Relaxed structures from a DFT study of an O vacancy in a stack of amorphous HfO2 between TiN(111) electrodes with 5.2 more O per nm²

They can include metastable forms and reference structures, such as a clean host or a free molecule. Learned potentials proposed many of the starting structures, and made any amorphous part.

A periodic cell (Hf53N44O119Ti60), relaxed in r2SCAN:
276
Lattice="10.79 0 0 0.415 10.782 0 -0.3295 0.1799 26.0816" pbc="T T T"
Ti 5.019 1.022 -0.003
Ti 8.002 1.77 0.043
Ti 8.865 4.634 0.005
Ti 7.58 9.725 0.043
Ti 5.88 3.938 0.074
Ti 6.671 6.781 0.063
Ti 4.712 8.96 0.056
N 8.435 0.097 1.131
N 0.504 0.807 1.127
N 3.384 1.518 1.111
N 6.306 2.232 1.121
N 9.219 2.979 1.15
N 1.32 3.698 1.086
N 4.191 4.422 1.085
N 7.162 5.114 1.14
N 10.063 5.85 1.127
N 2.175 6.577 1.084
N 7.959 8.003 1.131
N 10.872 8.712 1.086
N 2.996 9.473 1.087
N 5.066 7.289 1.181
N 5.923 10.192 1.151
Ti 6.734 0.587 2.334
Ti 9.64 1.287 2.303
Ti 1.741 2.006 2.301
Ti 4.653 2.727 2.306
Ti 7.551 3.453 2.332
Ti 10.46 4.176 2.318
Ti 2.57 4.898 2.285
Ti 5.42 5.56 2.272
Ti 8.443 6.308 2.273
Ti 0.505 7.061 2.278
Ti 3.417 7.759 2.299
Ti 6.309 8.542 2.294
Ti 9.232 9.203 2.322
Ti 1.334 9.93 2.302
Ti 4.23 10.647 2.314
N 1.751 8.254 3.549
N 2.16 0.345 3.567
N 5.065 1.057 3.585
N 7.978 1.778 3.588
N 0.087 2.493 3.569
N 2.985 3.21 3.555
N 5.901 3.934 3.577
N 8.802 4.647 3.583
N 0.911 5.37 3.556
N 3.826 6.096 3.561
O 6.736 6.806 3.58
N 9.625 7.521 3.564
N 4.659 8.977 3.575
N 7.562 9.675 3.591
N 10.469 10.403 3.574
Ti 0.496 0.817 4.84
Ti 1.334 3.679 4.841
Ti 4.24 4.409 4.796
Ti 10.028 5.845 4.827
Ti 2.152 6.565 4.79
Ti 10.895 8.728 4.837
Ti 3.002 9.459 4.836
Ti 8.398 0.12 4.852
Ti 3.403 1.531 4.857
Ti 6.296 2.245 4.854
Ti 9.226 2.953 4.858
Ti 7.177 5.076 4.883
Ti 5.015 7.327 4.87
Ti 8.011 8.037 4.881
Ti 5.902 10.167 4.857
N 6.741 0.578 6.034
N 1.75 2.029 6.043
N 4.649 2.717 6.025
N 2.554 4.879 5.954
N 5.503 5.638 5.979
N 8.375 6.303 6.012
N 0.492 7.059 5.992
N 3.41 7.782 6.006
N 9.244 9.22 6.005
N 1.31 9.901 6.049
N 9.624 1.298 6.055
N 7.557 3.444 6.059
N 10.467 4.164 6.063
N 6.327 8.482 6.062
N 4.244 10.658 6.063
Ti 3.791 6.034 7.036
Ti 2.137 0.327 7.125
Ti 3.033 3.281 7.139
Ti 5.831 3.961 7.143
Ti 0.935 5.424 7.122
Ti 9.599 7.509 7.067
Ti 1.805 8.194 7.128
Ti 5.135 1.046 7.194
Ti 7.945 1.792 7.205
Ti 0.084 2.468 7.172
Ti 8.803 4.678 7.22
Ti 6.747 6.766 7.19
Ti 4.656 8.988 7.19
Ti 7.602 9.694 7.151
Ti 10.403 10.419 7.182
O 1.357 3.726 8.314
O 5.033 7.257 8.321
O 3.388 1.533 8.379
O 6.312 2.403 8.413
O 4.193 4.543 8.408
O 7.113 5.028 8.447
O 10.04 5.941 8.416
O 2.867 9.455 8.413
O 6.054 10.047 8.434
O 9.187 2.872 8.499
O 10.917 8.704 8.488
O 2.271 6.373 8.558
O 8.117 8.122 8.604
O 8.468 0.117 8.713
O 0.394 0.721 8.679
Hf 3.997 6.41 9.782
Hf 1.452 9.898 9.844
Hf 9.922 7.46 9.853
Hf 9.517 1.537 10.039
Hf 6.777 3.718 10.033
Hf 1.246 4.483 10.126
Hf 7.153 9.38 10.118
Hf 3.614 1.345 10.272
O 10.735 3.105 10.627
O 7.679 1.999 10.773
O 5.343 5.164 10.757
O 0.285 6.126 10.826
O 5.584 10.807 10.85
O 5.082 2.602 10.863
O 3.113 7.841 10.902
O 5.816 8.104 10.921
O 3.063 10.504 10.905
O 2.451 2.866 11.101
O 0.498 8.612 11.071
O 8.123 5.038 11.199
O 8.546 8.022 11.195
O 2.732 5.393 11.344
O 0.151 0.543 11.421
Hf 4.442 9.218 11.931
O 7.871 10.306 11.903
Hf 6.274 1.29 12.181
Hf 4.099 3.957 12.184
Hf 1.528 7.093 12.159
Hf 6.606 5.969 12.254
Hf 0.786 2.636 12.57
O 9.448 2.435 12.686
O 0.299 4.54 12.853
Hf 9.039 4.423 12.993
O 2.501 8.9 12.999
Hf 8.803 8.843 13.094
O 2.273 1.092 13.159
Hf 1.229 10.484 13.329
O 5.109 5.202 13.415
O 10.601 7.717 13.424
O 5.316 10.556 13.35
O 4.773 2.417 13.485
O 7.441 7.353 13.544
O 4.826 7.927 13.522
O 2.613 3.754 13.78
O 10.01 10.407 13.764
O 6.991 1.4 14.151
O 2.054 6.566 14.165
O 0.331 1.625 14.442
Hf 6.296 3.68 14.443
Hf 9.107 1.485 14.522
O 8.42 3.434 14.723
Hf 3.104 2.008 14.801
O 9.366 5.664 14.777
Hf 3.28 8.213 14.851
O 7.757 9.52 14.895
Hf 6.115 10.819 15.128
Hf 6.228 7.396 15.182
O 2.019 9.885 15.19
Hf 0.12 6.765 15.313
Hf 2.897 4.975 15.531
O 6.669 5.48 15.629
O 4.604 3.839 15.702
O 4.268 6.63 15.703
O 5.11 9.091 15.797
O 4.214 0.975 16.11
O 10.259 8.556 16.106
O 1.005 5.122 16.267
O 2.316 2.845 16.42
Hf 8.536 4.666 16.433
O 8.764 1.017 16.507
O 1.871 7.514 16.506
O 6.982 3.204 16.722
Hf 8.704 9.711 16.841
O 7.246 8.082 16.958
Hf 1.24 9.42 17.005
O 9.903 3.354 17.288
O 6.868 10.758 17.263
O 9.784 6.119 17.389
Hf 5.465 4.698 17.53
O 3.376 5.12 17.581
O 1.579 0.474 17.662
O 3.381 9.046 17.728
O 10.436 10.32 17.91
O 7.366 5.362 17.964
Hf 5.442 9.202 17.959
Hf 10.526 1.537 18.063
Hf 3.162 1.873 18.133
Hf 7.134 1.83 18.23
Hf 3.031 7.023 18.227
O 5.148 2.772 18.285
Hf 0.414 4.725 18.259
O 5.109 7.093 18.27
Hf 8.269 7.05 18.574
O 8.596 9.122 18.833
O 1.074 2.83 19.002
O 1.211 8.675 18.98
O 4.558 10.846 18.988
O 8.981 1.629 19.327
O 1.595 5.988 19.373
Hf 2.657 10.139 19.555
O 7.234 3.384 19.735
O 5.117 5.027 19.749
O 6.254 1.1 19.909
O 9.853 4.662 19.854
O 5.96 8.848 19.914
Hf 10.291 9.435 19.944
O 3.389 2.742 20.009
O 0.482 0.344 20.072
O 3.426 7.834 20.146
O 7.487 6.605 20.315
Hf 5.327 3.065 20.453
Hf 5.371 6.85 20.551
Hf 1.766 1.919 20.904
Hf 8.867 3.139 20.861
Hf 5.567 10.599 20.987
Hf 9.473 6.336 21.158
O 0.072 7.851 21.185
Hf 1.928 6.803 21.258
O 3.219 10.822 21.486
O -0.091 2.616 21.856
O 4.919 1.6 22.017
O 3.655 6.04 21.978
O 10.068 10.202 21.996
O 8.502 4.722 22.171
O 0.596 5.522 22.166
O 7.301 10.236 22.198
O 7.755 2.103 22.356
O 2.492 3.327 22.435
O 5.61 4.063 22.403
O 6.219 6.828 22.46
O 5.043 9.133 22.469
O 8.848 7.651 22.614
O 1.878 8.415 22.555
Hf 8.453 0.429 23.22
Hf 7.041 8.514 23.198
Hf 10.697 8.583 23.247
Hf 0.672 3.803 23.339
Hf 3.763 4.634 23.375
Hf 7.079 5.282 23.438
Hf 3.337 9.532 23.35
Hf 5.953 2.266 23.544
O 8.881 9.448 24.496
O 2.182 5.01 24.641
O 0.954 9.959 24.609
O 6.594 0.712 24.681
O 4.36 2.952 24.71
O 7.149 3.628 24.741
O 5.16 5.628 24.703
O 9.295 1.424 24.796
O 1.312 2.323 24.772
O 10.131 4.328 24.802
O 7.929 6.501 24.814
O 0.133 7.274 24.785
O 3.224 8.061 24.812
O 3.89 10.816 24.803
O 6.08 8.657 24.933
Ti 1.775 0.575 25.99
Ti 0.55 5.601 26.038
Ti 3.523 6.361 26.038
Ti 1.442 8.443 26.05
Ti 10.522 2.633 26.068
Ti 2.651 3.351 26.064
Ti 9.274 7.655 26.066
Ti 10.21 10.579 26.053

A periodic cell (Hf53N44O118Ti60), relaxed in r2SCAN:
275
Lattice="10.79 0 0 0.415 10.782 0 -0.3295 0.1799 26.0816" pbc="T T T"
Ti 8.01 1.776 0.041
Ti 8.858 4.619 0.005
Ti 7.596 9.711 0.047
Ti 5.892 3.933 0.077
Ti 6.682 6.788 0.089
Ti 4.708 8.952 0.061
N 8.437 0.1 1.136
N 0.506 0.803 1.119
N 3.389 1.516 1.129
N 6.312 2.225 1.123
N 1.325 3.7 1.09
N 4.202 4.427 1.085
N 7.164 5.114 1.148
N 10.055 5.851 1.12
N 2.173 6.579 1.09
N 7.96 7.997 1.149
N 10.879 8.713 1.095
N 2.997 9.472 1.09
N 5.932 10.187 1.141
N 9.224 2.975 1.158
N 5.071 7.286 1.191
Ti 6.739 0.579 2.337
Ti 9.644 1.287 2.305
Ti 1.749 2.011 2.301
Ti 4.659 2.725 2.311
Ti 7.555 3.452 2.334
Ti 10.456 4.175 2.325
Ti 2.57 4.901 2.287
Ti 5.42 5.558 2.293
Ti 8.452 6.301 2.291
Ti 0.501 7.063 2.284
Ti 3.42 7.755 2.297
Ti 6.306 8.544 2.321
Ti 9.232 9.199 2.325
Ti 1.338 9.927 2.302
Ti 4.232 10.638 2.325
N 2.16 0.346 3.568
N 5.068 1.054 3.585
N 7.983 1.78 3.589
N 0.094 2.491 3.57
N 2.988 3.211 3.557
N 5.902 3.929 3.576
N 8.81 4.643 3.582
N 0.912 5.368 3.556
N 3.826 6.095 3.56
N 9.633 7.522 3.566
N 1.756 8.254 3.55
N 4.656 8.98 3.576
N 7.569 9.681 3.593
N 10.473 10.403 3.575
Ti 0.494 0.813 4.846
Ti 1.337 3.679 4.843
Ti 4.245 4.411 4.795
Ti 10.027 5.852 4.829
Ti 2.159 6.56 4.784
Ti 10.897 8.725 4.833
Ti 3.008 9.461 4.832
Ti 8.397 0.118 4.852
Ti 3.407 1.53 4.857
Ti 6.301 2.252 4.85
Ti 9.231 2.961 4.851
Ti 7.18 5.068 4.857
Ti 5.012 7.33 4.853
Ti 8.011 8.043 4.854
Ti 5.911 10.165 4.856
N 6.743 0.584 6.026
N 9.623 1.303 6.046
N 1.756 2.032 6.041
N 4.652 2.717 6.024
N 2.557 4.879 5.953
N 5.508 5.641 5.966
N 8.372 6.307 5.999
N 0.499 7.057 5.986
N 3.418 7.784 6.011
N 9.241 9.214 6.011
N 1.317 9.894 6.043
N 7.562 3.45 6.061
N 10.472 4.162 6.064
N 6.332 8.485 6.056
N 4.243 10.661 6.066
Ti 3.8 6.028 7.037
Ti 2.123 0.331 7.132
Ti 3.041 3.288 7.138
Ti 5.833 3.969 7.138
Ti 0.936 5.427 7.122
Ti 9.607 7.501 7.065
Ti 1.8 8.194 7.129
Ti 5.141 1.045 7.191
Ti 7.956 1.777 7.209
Ti 0.089 2.453 7.178
Ti 8.806 4.684 7.215
Ti 6.746 6.767 7.171
Ti 4.671 8.994 7.187
Ti 7.6 9.705 7.151
Ti 10.423 10.431 7.184
O 1.363 3.728 8.313
O 5.041 7.257 8.311
O 3.392 1.537 8.373
O 6.316 2.406 8.405
O 4.203 4.546 8.406
O 7.118 5.034 8.437
O 10.039 5.945 8.415
O 2.87 9.454 8.409
O 6.055 10.051 8.437
O 9.191 2.876 8.497
O 10.922 8.697 8.489
O 2.283 6.377 8.557
O 8.114 8.129 8.604
O 8.474 0.13 8.69
O 0.404 0.713 8.69
Hf 4.003 6.444 9.791
Hf 9.904 7.461 9.854
Hf 1.457 9.882 9.854
Hf 9.527 1.541 10.038
Hf 6.783 3.719 10.024
Hf 1.257 4.489 10.124
Hf 7.133 9.363 10.119
Hf 3.618 1.355 10.266
O 10.746 3.107 10.623
O 5.351 5.177 10.749
O 7.683 1.995 10.766
O 0.287 6.131 10.815
O 5.579 10.81 10.849
O 5.087 2.61 10.855
O 3.07 7.873 10.881
O 5.77 8.098 10.902
O 3.06 10.523 10.907
O 2.461 2.878 11.102
O 0.458 8.622 11.083
O 8.139 5.027 11.186
O 8.507 7.983 11.202
O 2.741 5.412 11.342
O 0.158 0.551 11.43
Hf 4.423 9.231 11.934
O 7.866 10.293 11.891
Hf 6.277 1.292 12.172
Hf 4.109 3.975 12.175
Hf 6.631 5.972 12.238
Hf 1.508 7.1 12.16
Hf 0.792 2.638 12.568
O 9.449 2.436 12.68
O 0.304 4.546 12.845
Hf 9.045 4.42 12.991
O 2.487 8.907 12.998
Hf 8.798 8.838 13.092
O 2.277 1.102 13.172
Hf 1.224 10.497 13.337
O 5.312 10.563 13.348
O 5.128 5.215 13.405
O 10.585 7.705 13.425
O 4.78 2.43 13.467
O 4.808 7.939 13.518
O 7.428 7.356 13.552
O 2.621 3.767 13.775
O 10.005 10.404 13.757
O 6.986 1.399 14.144
O 2.043 6.571 14.166
O 0.32 1.625 14.437
Hf 6.3 3.685 14.433
Hf 9.099 1.482 14.517
O 8.418 3.431 14.72
Hf 3.13 2.024 14.797
O 9.364 5.657 14.78
Hf 3.269 8.214 14.85
O 7.764 9.527 14.892
Hf 6.118 10.811 15.124
Hf 6.212 7.385 15.181
O 2.01 9.881 15.195
Hf 0.114 6.761 15.318
Hf 2.89 4.976 15.531
O 6.665 5.473 15.632
O 4.601 3.835 15.69
O 4.26 6.627 15.695
O 5.107 9.088 15.797
O 4.222 0.975 16.108
O 10.258 8.554 16.109
O 1 5.118 16.27
O 2.32 2.843 16.415
Hf 8.533 4.661 16.433
O 8.765 1.013 16.504
O 1.867 7.509 16.512
O 6.98 3.198 16.722
Hf 8.702 9.708 16.841
O 7.244 8.077 16.952
Hf 1.236 9.416 17.011
O 9.899 3.351 17.291
O 6.867 10.755 17.265
O 9.779 6.117 17.389
Hf 5.464 4.69 17.529
O 3.379 5.117 17.578
O 1.576 0.471 17.665
O 3.378 9.043 17.73
O 10.432 10.317 17.915
O 7.363 5.357 17.965
Hf 5.439 9.201 17.96
Hf 10.522 1.533 18.064
Hf 3.159 1.871 18.133
Hf 7.13 1.826 18.232
Hf 3.03 7.019 18.229
O 5.145 2.768 18.286
Hf 0.408 4.724 18.263
O 5.108 7.092 18.267
Hf 8.263 7.048 18.574
O 8.591 9.118 18.834
O 1.072 2.829 19.001
O 1.207 8.675 18.987
O 4.554 10.845 18.988
O 8.977 1.626 19.328
O 1.595 5.984 19.373
Hf 2.653 10.139 19.558
O 7.23 3.381 19.737
O 5.114 5.025 19.748
O 6.25 1.099 19.912
O 9.849 4.66 19.857
O 5.953 8.846 19.917
Hf 10.286 9.434 19.949
O 3.387 2.74 20.009
O 0.478 0.344 20.075
O 3.425 7.829 20.147
O 7.483 6.603 20.316
Hf 5.325 3.064 20.458
Hf 5.368 6.847 20.552
Hf 1.764 1.919 20.905
Hf 8.862 3.136 20.865
Hf 5.566 10.597 20.991
Hf 9.468 6.334 21.161
O 0.067 7.848 21.188
Hf 1.926 6.801 21.26
O 3.214 10.822 21.489
O -0.093 2.618 21.856
O 4.917 1.598 22.021
O 3.651 6.038 21.982
O 10.061 10.199 22.002
O 8.497 4.721 22.174
O 0.592 5.522 22.166
O 7.299 10.231 22.198
O 7.753 2.102 22.358
O 2.491 3.327 22.437
O 5.608 4.063 22.405
O 6.214 6.828 22.462
O 5.038 9.136 22.478
O 8.842 7.646 22.619
O 1.876 8.412 22.556
Hf 8.445 0.431 23.228
Hf 7.036 8.513 23.202
Hf 10.694 8.582 23.248
Hf 0.671 3.804 23.338
Hf 3.763 4.633 23.382
Hf 7.075 5.284 23.442
Hf 3.329 9.536 23.352
Hf 5.948 2.264 23.551
O 8.883 9.44 24.504
O 2.178 5.015 24.647
O 0.957 9.954 24.612
O 6.614 0.705 24.677
O 4.354 2.953 24.717
O 7.152 3.626 24.742
O 5.164 5.623 24.711
O 9.302 1.422 24.799
O 1.316 2.324 24.77
O 10.132 4.329 24.804
O 7.923 6.499 24.825
O 0.13 7.275 24.79
O 3.227 8.062 24.812
O 3.893 10.815 24.806
O 6.083 8.651 24.944
Ti 1.792 0.588 25.995
Ti 0.566 5.596 26.039
Ti 3.52 6.364 26.039
Ti 4.675 1.225 26.076
Ti 10.527 2.64 26.071
Ti 2.654 3.335 26.054
Ti 9.278 7.673 26.067
Ti 1.444 8.441 26.051
Ti 10.197 10.569 26.057
